Relaxed surfaces of Ti5B8Zn (P-6m2)

Miller indices refer to the conventional cell with roughly a = 3.0 Å, c = 17.3 Å. A slab's termination, or an adsorbate's site, needn't be the most stable one. Unless it was free, the lattice is the bulk crystal's, which may come from another functional.

A (0001) slab (8 B, 5 Ti and 1 Zn atoms), relaxed in r2SCAN with the first 6 atoms held:
14
Lattice="3.0179 0 0 -1.5089 2.6136 0 0 0 29.7424" pbc="T T F"
B 1.509 0.871 12.133
B 0 1.742 12.135
Ti 0 0 13.748
B 1.509 0.871 15.363
B 0 1.742 15.361
Ti 0 0 16.978
Ti 0 0 7.362
B 1.509 0.871 8.896
B 0 1.742 8.895
Ti 0 0 10.518
B 1.509 0.871 18.615
B 0 1.742 18.6
Ti 0 0 20.165
Zn 0 1.742 22.292
